Relaxed structures from a DFT study of the aqueous equilibrium [Cu(H2O)6]²⁺ + CH4N2S ⇌ [Cu(CH4N2S)(H2O)5]²⁺ + H2O; ligand, in any protonation state: thiourea

They can include metastable forms and fragments. Learned potentials proposed many of the starting structures.

A dissolved species (1 C, 1 Cu, 14 H, 2 N, 5 O and 1 S atoms, charge +2, doublet), relaxed in B3LYP-D4 in a continuum of water:
24
pbc="F F F"
Cu 0.175 -0.661 0.608
N -1.532 1.192 -3.253
C -0.987 1.036 -2.044
N -0.275 2.022 -1.512
S -1.26 -0.471 -1.229
H -2.047 0.436 -3.694
H -1.445 2.072 -3.759
H 0.102 1.957 -0.559
H -0.135 2.888 -2.03
O 0.682 1.592 1.131
O -0.037 -3.011 0.566
O 1.854 -0.781 -0.563
O -1.43 -0.592 1.893
O 1.419 -1.09 2.203
H 0.18 1.969 1.871
H 1.614 1.777 1.329
H 0.215 -3.431 -0.271
H -0.931 -3.342 0.749
H 1.865 -0.228 -1.362
H 2.653 -0.536 -0.065
H -2.087 0.089 1.673
H -1.161 -0.408 2.809
H 1.258 -1.986 2.544
H 1.309 -0.495 2.964

A dissolved species (1 C, 1 Cu, 12 H, 2 N, 4 O and 1 S atoms, charge +2, doublet), relaxed in B3LYP-D4 in a continuum of water:
21
pbc="F F F"
Cu -0.166 1.128 0.413
N 2.51 -1.719 -1.851
C 1.573 -1.253 -1.026
N 0.456 -1.941 -0.835
S 1.894 0.246 -0.203
H 3.349 -1.18 -2.046
H 2.414 -2.632 -2.294
H -0.244 -1.638 -0.15
H 0.293 -2.81 -1.341
O -1.292 -0.707 1.114
O 0.661 1.664 2.19
O -1.683 2.436 0.842
O -0.953 1.033 -1.456
H -2.255 -0.667 0.995
H -1.155 -0.945 2.045
H 1.06 0.934 2.693
H 0.048 2.102 2.806
H -2.157 2.26 1.672
H -2.368 2.474 0.152
H -1.657 0.367 -1.543
H -0.329 0.849 -2.178

A dissolved species (1 C, 1 Cu, 14 H, 2 N, 5 O and 1 S atoms, charge +2, doublet), relaxed in B3LYP-D4 in a continuum of water:
24
pbc="F F F"
Cu 0.61 0.189 0.705
N -1.987 -0.221 -1.534
C -1.26 -1.329 -1.598
N -1.427 -2.178 -2.614
S -0.099 -1.755 -0.379
H -1.925 0.403 -0.722
H -2.651 0 -2.274
H -2.152 -2.026 -3.314
H -0.844 -3.004 -2.702
O 2.789 -0.696 0.76
O 0.266 -0.637 2.571
O 1.441 1.776 1.739
O -1.48 1.289 0.84
O 1.008 1.26 -1.009
H 3.114 -1.073 -0.072
H 3.434 -0.006 0.985
H -0.48 -1.258 2.611
H 1.033 -1.135 2.903
H 1.501 2.585 1.204
H 0.937 2.024 2.532
H -1.988 1.073 1.639
H -1.414 2.258 0.834
H 0.234 1.735 -1.357
H 1.337 0.726 -1.751

A dissolved species (1 C, 1 Cu, 14 H, 2 N, 5 O and 1 S atoms, charge +2, doublet), relaxed in B3LYP-D4 in a continuum of water:
24
pbc="F F F"
Cu 0.179 -0.662 0.609
N -1.546 1.191 -3.243
C -0.992 1.032 -2.039
N -0.279 2.018 -1.508
S -1.257 -0.478 -1.227
H -2.06 0.435 -3.684
H -1.466 2.073 -3.745
H 0.101 1.954 -0.557
H -0.145 2.886 -2.024
O 0.694 1.591 1.13
O -0.036 -3.012 0.573
O 1.856 -0.775 -0.562
O -1.423 -0.59 1.898
O 1.426 -1.091 2.203
H 0.207 1.969 1.879
H 1.631 1.769 1.313
H 0.227 -3.435 -0.259
H -0.931 -3.342 0.746
H 1.833 -0.276 -1.395
H 2.645 -0.458 -0.09
H -2.086 0.084 1.671
H -1.154 -0.392 2.812
H 1.271 -1.991 2.535
H 1.307 -0.504 2.968

A dissolved species with 12 outer waters (1 C, 1 Cu, 38 H, 2 N, 17 O and 1 S atoms, charge +2, doublet), relaxed in B3LYP-D4 in a continuum of water:
60
pbc="F F F"
Cu -0.59 -0.703 0.373
N -1.805 1.063 -3.662
C -1.547 0.969 -2.352
N -0.99 1.994 -1.72
S -1.972 -0.497 -1.539
H -2.216 0.282 -4.163
H -1.671 1.939 -4.163
H -0.836 1.967 -0.702
H -0.731 2.834 -2.234
O -0.461 1.649 1.006
O -0.354 -3.118 -0.186
O 1.128 -0.41 -0.614
O -2.247 -1.094 1.465
O 0.587 -0.983 2.059
H -0.918 1.874 1.845
H 0.496 1.823 1.112
H 0.074 -3.159 -1.081
H -1.192 -3.595 -0.273
H 1.109 -0.367 -1.607
H 1.567 0.425 -0.28
H -2.918 -0.368 1.351
H -2.02 -1.064 2.424
H 0.937 -1.907 2.1
H 0.053 -0.853 2.876
O -2.145 1.945 3.178
H -2.386 2.755 3.651
H -2.911 1.719 2.596
O 1.465 -3.542 1.745
H 0.757 -3.616 1.057
H 1.341 -4.28 2.36
O 2.28 1.707 0.504
H 2.678 2.249 -0.213
H 3.025 1.23 0.947
O 0.969 -3.165 -2.565
H 1.113 -2.252 -2.903
H 0.522 -3.635 -3.284
O 3.731 0.769 -3.251
H 3.603 1.614 -2.759
H 4.118 1.026 -4.102
O 1.361 -0.503 -3.273
H 0.744 -0.055 -3.87
H 2.234 -0.034 -3.368
O 3.281 3.056 -1.722
H 4.066 3.612 -1.589
H 2.618 3.651 -2.11
O -3.947 0.995 1.352
H -3.952 1.458 0.5
H -4.895 0.809 1.572
O -1.298 -0.511 3.968
H -1.61 0.425 3.91
H -1.48 -0.822 4.867
O 3.267 -2.045 0.192
H 2.51 -1.538 -0.178
H 2.833 -2.688 0.789
O 4.155 0.09 1.676
H 3.917 -0.729 1.17
H 5.082 0.266 1.454
O -6.5 0.42 2.084
H -6.921 -0.255 1.528
H -7.106 1.177 2.048

A dissolved species with 12 outer waters (1 C, 1 Cu, 36 H, 2 N, 16 O and 1 S atoms, charge +2, doublet), relaxed in B3LYP-D4 in a continuum of water:
57
pbc="F F F"
Cu -0.068 1.232 -0.616
N 2.304 -0.87 -3.862
C 1.57 -0.681 -2.764
N 0.616 -1.552 -2.456
S 1.911 0.693 -1.76
H 3.029 -0.204 -4.106
H 2.205 -1.734 -4.418
H 0.066 -1.445 -1.594
H 0.426 -2.341 -3.07
O -0.878 -0.875 -0.162
O 1.13 1.696 0.92
O -1.602 2.12 0.389
O -1.208 1.288 -2.295
H -1.823 -0.841 -0.414
H -0.817 -1.094 0.801
H 1.561 0.893 1.322
H 0.733 2.196 1.684
H -1.722 1.733 1.294
H -2.499 2.099 -0.025
H -1.951 0.639 -2.187
H -0.801 1.12 -3.187
O -3.245 -0.309 -1.514
H -3.819 -0.845 -2.08
H -3.778 0.468 -1.224
O 3.507 0.217 4.327
H 4.171 0.906 4.172
H 4.006 -0.541 4.716
O 1.885 -3.319 -5.333
H 0.997 -3.363 -5.721
H 1.939 -4.107 -4.768
O 0.18 2.919 3.127
H -0.608 2.333 3.213
H -0.179 3.806 2.97
O -1.792 1.049 2.881
H -2.636 0.92 3.338
H -1.351 0.16 2.831
O -0.438 -1.236 2.475
H -0.564 -2.093 2.946
H 0.532 -1.057 2.443
O -0.904 -3.609 3.797
H -1.126 -4.335 3.192
H -0.137 -3.935 4.295
O -4.107 2.152 -0.761
H -3.859 2.776 -1.487
H -4.837 2.56 -0.273
O 2.166 -0.479 2.11
H 2.722 -1.052 1.562
H 2.709 -0.243 2.912
O -0.312 1.065 -4.822
H 0.417 0.466 -5.051
H -1.046 0.786 -5.391
O -2.811 3.576 -2.672
H -2.16 2.841 -2.626
H -3.131 3.572 -3.587
O 4.764 -1.985 5.399
H 5.173 -1.814 6.263
H 5.491 -2.321 4.85
